Relaxed structures from a DFT study of an N vacancy near the interface of Si3N4 on the polar faces of GaN

They can include metastable forms and reference structures, such as a clean host or a free molecule. Learned potentials proposed many of the starting structures, and made any amorphous part.

A periodic cell (Ga150H42N291Si100, charge +1), relaxed in HSE06:
583
Lattice="11.0371 11.4701 0 -11.9201 11.4701 0 -0.2932 -0.2245 23.9293" pbc="T T T"
H -4.229 10.295 0.023
H 7.246 10.293 0.03
N -1.759 12.702 0.442
N 9.721 12.706 0.448
N 0.031 6.632 0.537
N -0.414 18.102 0.538
N -2.296 4.409 0.683
N -2.736 15.876 0.686
N 0.764 3.57 0.833
N 2.168 8.86 0.838
N -0.939 9.637 0.789
N -7.175 11.088 0.776
N 4.303 11.093 0.777
N -4.926 13.436 0.819
N 6.553 13.437 0.818
N -8.08 14.184 0.839
N 3.397 14.188 0.835
N 0.32 15.04 0.829
N -5.788 16.452 0.765
N 5.69 16.453 0.762
N 1.724 20.329 0.84
N -1.383 21.108 0.795
N 3.058 5.779 0.887
N -3.172 7.359 0.929
N -6.214 8.079 0.901
N 5.268 8.081 0.905
N -10.235 11.904 0.862
N 1.245 11.905 0.859
N 2.613 17.249 0.883
N -3.615 18.828 0.936
N -4.06 10.402 1.01
N 7.418 10.403 1.017
Ga -2.247 10.972 1.318
Ga 9.232 10.975 1.323
Ga -3.18 13.969 1.252
Ga 8.298 13.974 1.254
Ga 0.405 1.685 1.361
Ga -0.527 4.878 1.413
Ga 4.755 6.264 1.421
Ga 1.781 7.032 1.366
Ga -1.343 7.842 1.35
Ga 0.842 10.185 1.393
Ga -5.39 11.739 1.447
Ga -0.038 13.153 1.357
Ga -6.229 14.644 1.411
Ga 5.249 14.646 1.408
Ga -0.968 16.347 1.415
Ga 4.311 17.733 1.417
Ga 1.338 18.502 1.367
Ga -1.785 19.312 1.356
Ga 0.399 21.654 1.397
Ga 2.583 4.085 1.466
Ga -3.633 5.564 1.458
Ga -7.562 9.338 1.494
Ga 3.918 9.341 1.495
Ga 6.089 11.742 1.452
Ga -8.544 12.372 1.454
Ga 2.934 12.376 1.454
Ga 2.14 15.555 1.465
Ga -4.074 17.032 1.461
Ga -4.479 8.614 1.563
Ga 7.001 8.615 1.571
N 0.354 1.744 3.339
N -0.512 4.834 3.335
N -1.372 7.846 3.313
N -2.259 10.937 3.298
N 9.22 10.939 3.305
N -0.086 13.213 3.336
N -3.121 13.975 3.272
N 8.356 13.977 3.272
N -0.953 16.303 3.339
N -1.815 19.316 3.32
N 2.569 4.001 3.408
N -3.604 5.55 3.379
N 4.817 6.318 3.392
N 1.691 7.091 3.353
N -7.57 9.363 3.414
N 3.911 9.365 3.416
N 0.815 10.123 3.366
N -5.387 11.663 3.401
N 6.092 11.666 3.406
N -8.444 12.417 3.405
N 3.035 12.419 3.405
N -6.267 14.732 3.372
N 5.212 14.732 3.37
N 2.128 15.471 3.408
N -4.044 17.02 3.384
N 4.373 17.787 3.388
N 1.248 18.56 3.355
N 0.372 21.593 3.37
N -4.476 8.611 3.467
N 7.005 8.613 3.475
Ga 0.801 3.511 3.996
Ga -2.267 4.27 3.98
Ga 3.023 5.806 3.977
Ga -0.052 6.601 4.015
Ga -3.127 7.334 4.016
Ga 2.122 8.862 4.022
Ga -0.948 9.645 3.975
Ga -4.022 10.426 4.006
Ga 7.456 10.428 4.012
Ga -10.238 11.923 3.983
Ga 1.242 11.922 3.983
Ga -1.827 12.705 3.989
Ga 9.65 12.71 3.992
Ga -4.908 13.463 3.951
Ga 6.571 13.468 3.955
Ga -8.021 14.203 4.025
Ga 3.46 14.205 4.028
Ga 0.362 14.979 3.996
Ga -2.708 15.737 3.982
Ga -5.817 16.499 4.022
Ga 5.661 16.5 4.02
Ga 2.582 17.276 3.979
Ga -0.494 18.071 4.019
Ga -3.568 18.803 4.023
Ga 1.68 20.331 4.023
Ga -1.39 21.117 3.98
Ga -6.25 8.082 4.058
Ga 5.229 8.085 4.061
Ga -7.135 11.156 4.055
Ga 4.344 11.159 4.057
N -2.263 4.274 5.934
N 3.021 5.803 5.945
N -0.948 9.643 5.936
N -4.913 13.451 5.926
N 6.567 13.457 5.931
N -2.705 15.742 5.939
N 2.58 17.273 5.948
N -1.393 21.114 5.944
N -1.385 1.223 5.958
N 0.809 3.51 5.953
N -0.065 6.58 5.963
N -3.134 7.341 5.959
N -6.252 8.092 5.994
N 5.229 8.095 5.999
N -9.348 8.872 5.973
N 2.132 8.873 5.972
N -4.023 10.409 5.959
N 7.455 10.412 5.968
N -7.136 11.155 6
N 4.344 11.158 6.002
N -10.233 11.925 5.96
N 1.249 11.925 5.96
N -1.824 12.688 5.954
N -8.02 14.209 5.976
N 3.462 14.211 5.98
N 0.369 14.978 5.954
N -5.804 16.499 5.968
N 5.674 16.501 5.963
N -0.509 18.052 5.969
N -3.577 18.811 5.97
Ga 0.381 1.732 6.619
Ga -2.716 2.494 6.583
Ga 2.576 4.022 6.595
Ga -0.499 4.788 6.589
Ga -3.594 5.551 6.563
Ga 4.78 6.297 6.591
Ga 1.712 7.083 6.591
Ga -1.375 7.874 6.6
Ga -4.474 8.62 6.575
Ga 7.005 8.623 6.581
Ga -7.583 9.367 6.611
Ga 3.894 9.371 6.612
Ga -10.667 10.15 6.616
Ga 0.81 10.148 6.617
Ga -2.262 10.905 6.606
Ga 9.217 10.913 6.608
Ga -5.36 11.672 6.594
Ga 6.118 11.681 6.597
Ga -8.474 12.431 6.617
Ga 3.006 12.434 6.621
Ga -0.059 13.197 6.617
Ga -3.157 13.953 6.575
Ga -6.248 14.704 6.581
Ga 5.233 14.713 6.591
Ga 2.137 15.492 6.597
Ga -0.937 16.255 6.585
Ga -4.036 17.018 6.566
Ga 4.342 17.767 6.599
Ga 1.273 18.553 6.593
Ga -1.817 19.346 6.605
N -2.72 2.497 8.539
N -0.485 4.789 8.543
N -3.599 5.563 8.502
N -6.692 6.284 8.549
N 4.783 6.286 8.541
N 1.718 7.085 8.536
N -4.483 8.621 8.521
N 7 8.623 8.538
N -3.161 13.951 8.53
N -6.256 14.693 8.534
N 5.226 14.705 8.545
N -0.923 16.256 8.542
N -4.04 17.028 8.517
N 1.274 18.554 8.54
N 0.391 1.727 8.594
N 2.579 4.017 8.557
N -1.369 7.898 8.551
N -7.588 9.35 8.553
N 3.895 9.355 8.555
N -10.661 10.145 8.592
N 0.819 10.143 8.591
N -2.263 10.898 8.568
N 9.217 10.911 8.573
N -5.372 11.656 8.558
N 6.108 11.666 8.563
N -8.474 12.43 8.574
N 3.008 12.433 8.58
N -0.049 13.192 8.593
N 2.138 15.486 8.56
N -1.814 19.371 8.568
Ga -2.272 4.302 9.126
Ga -0.053 6.598 9.138
Ga -3.144 7.351 9.12
Ga -6.244 8.077 9.139
Ga 5.227 8.076 9.131
Ga -2.705 15.747 9.101
Ga -5.812 16.473 9.13
Ga -0.492 18.063 9.134
Ga -3.586 18.819 9.121
Ga -1.39 1.234 9.19
Ga 0.834 3.514 9.237
Ga -5.35 5.015 9.156
Ga 3.01 5.796 9.199
Ga -9.344 8.855 9.222
Ga 2.135 8.854 9.22
Ga -4.034 10.389 9.185
Ga 7.446 10.406 9.179
Ga -7.16 11.134 9.173
Ga 4.323 11.14 9.178
Ga -1.828 12.683 9.184
Ga -4.929 13.438 9.178
Ga 6.553 13.452 9.188
Ga -8.027 14.213 9.209
Ga 3.459 14.218 9.216
Ga 0.397 14.975 9.234
Ga 2.573 17.266 9.2
Ga -0.929 9.671 9.28
Ga -10.213 11.911 9.276
Ga 1.27 11.906 9.279
Ga -1.371 21.156 9.274
N -3.132 7.373 11.037
N -2.705 15.771 11.032
N -1.411 1.247 11.131
N -2.276 4.341 11.051
N -5.336 4.98 11.11
N 3.01 5.799 11.149
N -0.054 6.632 11.06
N -6.234 8.039 11.078
N 5.245 8.034 11.078
N -7.2 11.082 11.11
N 4.291 11.085 11.119
N -1.846 12.689 11.125
N -5.806 16.429 11.084
N -0.506 18.097 11.066
N -3.579 18.827 11.077
N 0.832 3.528 11.235
N -9.338 8.825 11.184
N 2.156 8.825 11.182
N -4.047 10.384 11.157
N 7.438 10.4 11.159
N -4.927 13.419 11.151
N 6.555 13.432 11.16
N -8.029 14.217 11.167
N 3.457 14.223 11.175
N 0.388 14.989 11.235
N 2.558 17.27 11.151
N -0.914 9.731 11.317
N -10.204 11.894 11.257
N 1.286 11.888 11.262
N -1.365 21.216 11.325
Ga -0.953 16.321 11.642
Ga -4.064 17.007 11.599
Ga -2.7 2.569 11.695
Ga -0.515 4.866 11.652
Ga -3.605 5.62 11.715
Ga -6.68 6.244 11.706
Ga 4.796 6.239 11.713
Ga -1.385 7.888 11.734
Ga -4.481 8.577 11.705
Ga 6.977 8.609 11.65
Ga -7.548 9.271 11.747
Ga 3.934 9.277 11.749
Ga -5.444 11.612 11.713
Ga 6.039 11.634 11.723
Ga -3.14 13.992 11.681
Ga -1.801 19.382 11.691
Ga 0.357 1.715 11.845
Ga 1.677 7.047 11.821
Ga -0.084 13.167 11.843
Ga -6.263 14.661 11.769
Ga 5.227 14.688 11.778
Ga 1.233 18.517 11.826
Ga 2.606 4.047 11.922
Ga -2.344 10.978 11.857
Ga 9.134 11.016 11.869
Ga -8.431 12.423 11.857
Ga 3.055 12.428 11.862
Ga 2.164 15.515 11.922
Ga -10.538 10.111 12.009
Ga 0.938 10.096 12.007
H 0.219 1.52 13.388
H -8.181 12.571 13.441
H 3.331 12.575 13.447
H -0.223 12.977 13.387
N -2.52 2.959 13.545
N -5.814 11.463 13.548
N -2.939 14.364 13.533
N -0.675 5.202 13.586
N -3.391 5.773 13.63
N -6.468 6.085 13.602
N 5.042 6.076 13.612
N -1.482 7.814 13.632
N 6.992 8.245 13.586
N -4.502 8.27 13.597
N 5.693 11.467 13.562
N -1.142 16.667 13.584
N -3.874 17.12 13.551
N -1.992 19.274 13.648
N 1.409 7.128 13.748
N -7.437 8.661 13.742
N 2.956 4.277 13.8
N 4.095 8.657 13.755
N 2.489 15.749 13.802
N 0.906 18.613 13.751
Si -3.571 18.746 13.763
N -2.887 11.431 13.943
N 8.613 11.485 13.928
N -6.341 14.581 13.869
N 5.131 14.595 13.882
H -0.01 4.538 14.009
N -9.925 9.814 13.964
N 1.606 9.804 13.96
H -0.466 16.011 14.012
Si -2.315 4.579 14.077
H -7.231 9.595 14.126
H 4.295 9.594 14.133
H -5.371 14.831 14.087
H 6.096 14.862 14.102
Si -2.752 15.974 14.053
Si -3.079 7.412 14.152
Si -5.991 7.594 14.195
Si 5.506 7.575 14.223
Si -0.215 6.838 14.268
Si -0.7 18.298 14.282
Si -7.362 16.092 14.364
Si 4.092 16.111 14.362
H 0.464 2.661 14.467
Si 2.412 8.322 14.486
H -2.152 10.928 14.487
H 9.351 10.998 14.483
H 0.003 14.111 14.46
Si 1.923 19.807 14.487
Si -4.519 11.153 14.618
Si 7 11.2 14.626
Si -6.304 12.789 14.585
Si 5.18 12.801 14.587
Si -3.063 13.141 14.711
Si 8.417 13.206 14.713
N 0.096 14.861 15.148
N 0.564 3.406 15.159
Si 2.183 3.918 15.276
Si -10.583 10.598 15.264
Si 0.93 10.579 15.256
N -4.648 12.824 15.276
N 6.84 12.852 15.286
Si 1.717 15.378 15.273
N -10.395 12.273 15.516
N 1.103 12.257 15.513
N -2.264 4.326 15.742
N -0.771 10.622 15.68
N -2.737 15.764 15.72
N -1.248 22.117 15.692
N -8.548 14.216 15.848
N 2.916 14.21 15.848
N -1.363 1.844 15.911
N -5.793 7.638 15.906
N 5.824 7.632 15.923
N -3.013 7.85 15.858
N -4.896 10.161 15.929
N 6.69 10.163 15.928
N -7.258 11.934 15.903
N 4.249 11.929 15.908
N -1.807 13.278 15.912
N -0.385 6.787 16.015
N -0.949 18.296 16.012
N -7.208 16.299 16.091
N 4.217 16.315 16.09
Si -0.853 3.469 16.174
N -8.687 8.037 16.169
N 2.891 8.023 16.163
Si -1.319 14.908 16.168
Si -0.092 0.81 16.293
Si -0.52 12.25 16.283
Si 2.599 12.642 16.285
Si -8.892 12.653 16.28
H -2.884 16.555 16.331
H -2.435 5.108 16.359
N 1.958 5.262 16.408
Si -4.447 8.576 16.441
N 1.45 16.738 16.395
Si 7.191 8.585 16.463
Si -1.672 7.58 16.897
Si -7.111 7.923 16.896
Si 4.469 7.918 16.912
N -10.192 10.024 16.901
N 1.329 9.992 16.889
Si -6.207 10.859 16.92
Si 5.324 10.857 16.917
Si -2.242 19.139 16.911
Si -7.384 14.809 16.989
Si 4.069 14.825 16.988
H -5.506 13.514 17.069
H 5.959 13.546 17.064
Si -0.013 17.244 17.146
Si 3.455 5.401 17.207
Si 0.498 5.754 17.159
Si 2.951 16.875 17.202
Si -0.324 10.177 17.302
Si -0.799 21.679 17.316
N -7.24 9.572 17.518
N 4.307 9.565 17.518
N -0.404 4.219 17.616
Si 2.566 9.141 17.592
Si -8.971 9.159 17.605
N -0.898 15.704 17.595
N -6.231 13.819 17.72
N 5.228 13.836 17.716
H -4.665 6.055 17.843
N -1.162 8.906 17.935
N -9.324 12.832 17.924
N 2.161 12.822 17.928
H -5.16 17.516 17.876
N -0.138 0.324 18.013
N -0.56 11.767 18.003
N -1.636 20.411 17.956
N -2.074 6.432 18.092
N 4.106 6.694 18.104
N -2.593 17.932 18.068
N 3.59 18.173 18.098
N 3.504 4.008 18.205
N -4.398 8.762 18.153
N 7.107 8.776 18.177
N -5.079 11.583 18.173
N 6.418 11.601 18.173
N 3.02 15.481 18.197
H -9.855 12.086 18.347
H 1.631 12.073 18.346
N 0.611 6.751 18.589
N 0.121 18.239 18.569
H -3.179 13.597 18.676
H 8.295 13.622 18.699
Si -3.546 5.997 18.799
Si -4.032 17.453 18.82
Si -4.111 10.355 18.876
Si 7.377 10.378 18.898
Si -9.24 14.203 18.941
Si 2.22 14.198 18.941
Si -1.872 15.357 19.047
N -1.823 2.219 19.122
Si -1.415 3.9 19.052
Si 5.456 12.757 19.146
N -2.261 13.671 19.102
Si -6.022 12.741 19.154
N -3.123 4.431 19.34
N -9.385 8.846 19.334
N 2.14 8.843 19.326
N -3.575 15.892 19.339
Si -1.107 0.701 19.43
Si -0.905 6.519 19.378
Si -1.544 12.147 19.413
Si -1.392 17.999 19.352
N -2.499 10.67 19.487
N 8.978 10.695 19.518
Si -1.368 9.296 19.63
Si -4.98 8.121 19.719
Si 6.508 8.132 19.742
Si -1.823 20.786 19.664
Si 4.29 6.275 19.831
Si 3.817 17.75 19.816
Si 1.614 7.268 19.936
N 4.538 11.411 19.946
Si 1.132 18.737 19.929
N 1.31 3.034 19.969
N -6.945 11.395 19.95
N 0.84 14.5 19.958
N -0.542 4.983 20.077
N -8.095 13.755 20.116
N 3.365 13.772 20.122
N -1.009 16.463 20.055
N -6.487 16.366 20.185
N 4.972 16.38 20.169
N 2.575 5.864 20.265
N -3.981 6.859 20.25
N -1.583 7.777 20.318
N -6.59 7.924 20.262
N 4.9 7.93 20.277
N -4.839 9.75 20.315
N 6.64 9.765 20.324
N 2.095 17.333 20.25
N -4.435 18.324 20.272
N -2.046 19.251 20.311
Si -4.372 4.053 20.436
N -5.52 13.939 20.368
N 5.95 13.959 20.356
Si -4.81 15.502 20.449
N -9.781 11.789 20.501
N 1.701 11.792 20.5
Si 1.131 4.661 20.612
N -0.014 9.888 20.565
Si -9.763 10.063 20.581
Si 1.73 10.065 20.562
Si 0.666 16.132 20.599
N -0.474 21.364 20.607
Si -6.697 9.737 20.799
Si 4.783 9.749 20.804
Si -8.147 12.195 20.8
Si 3.333 12.208 20.798
Si -7.022 14.826 20.762
Si 4.449 14.842 20.755
N -0.482 0.943 21.142
Si 1.138 1.605 21.055
H -0.371 10.695 21.089
N -0.929 12.4 21.134
Si 0.688 13.07 21.05
H -0.822 22.187 21.113
Si -2.787 7.373 21.47
N 0.7 7.363 21.543
H 0.156 8.222 21.491
Si -3.234 18.842 21.48
N 0.238 18.834 21.543
H -0.302 19.697 21.504
N -8.34 9.886 21.667
N 3.145 9.895 21.663
Si -4.217 10.089 21.914
Si 7.262 10.102 21.925
N -3.55 11.745 22.149
N -4.117 4.305 22.172
N 7.93 11.756 22.16
N -4.556 15.763 22.18
N 0.778 4.832 22.32
N -3.281 8.741 22.323
N 8.198 8.748 22.324
N 0.316 16.299 22.308
N -1.932 6.027 22.359
N -5.95 10.144 22.396
N 5.531 10.156 22.403
N -7.402 15.098 22.417
N 4.075 15.106 22.414
N -2.382 17.496 22.363
Si -1.668 1.262 22.512
N 1.679 2.304 22.539
N -1.355 3.036 22.526
H -4.354 12.291 22.477
H 7.13 12.297 22.505
N -7.847 12.405 22.474
N 3.633 12.412 22.473
Si -2.114 12.722 22.503
N 1.234 13.776 22.531
N -1.801 14.498 22.521
H -5.99 6.118 22.563
H 5.491 6.112 22.566
Si -0.166 6.235 22.641
Si -0.617 17.705 22.642
Si -2.509 4.398 22.837
Si -2.951 15.862 22.842
Si -6.134 16.186 22.944
Si 5.344 16.192 22.942
Si 0.382 3.355 23.042
Si -7.425 10.825 22.955
Si 4.053 10.834 22.957
Si -8.492 13.871 23.048
Si 2.985 13.879 23.043
Si -0.065 14.822 23.037
H 1.931 8.637 23.747
H -1.301 9.397 23.7
H 1.485 20.108 23.749
H -1.744 20.868 23.706
H -3.517 7.293 23.849
H -6.466 7.908 23.813
H 5.017 7.909 23.817
H -3.96 18.76 23.857
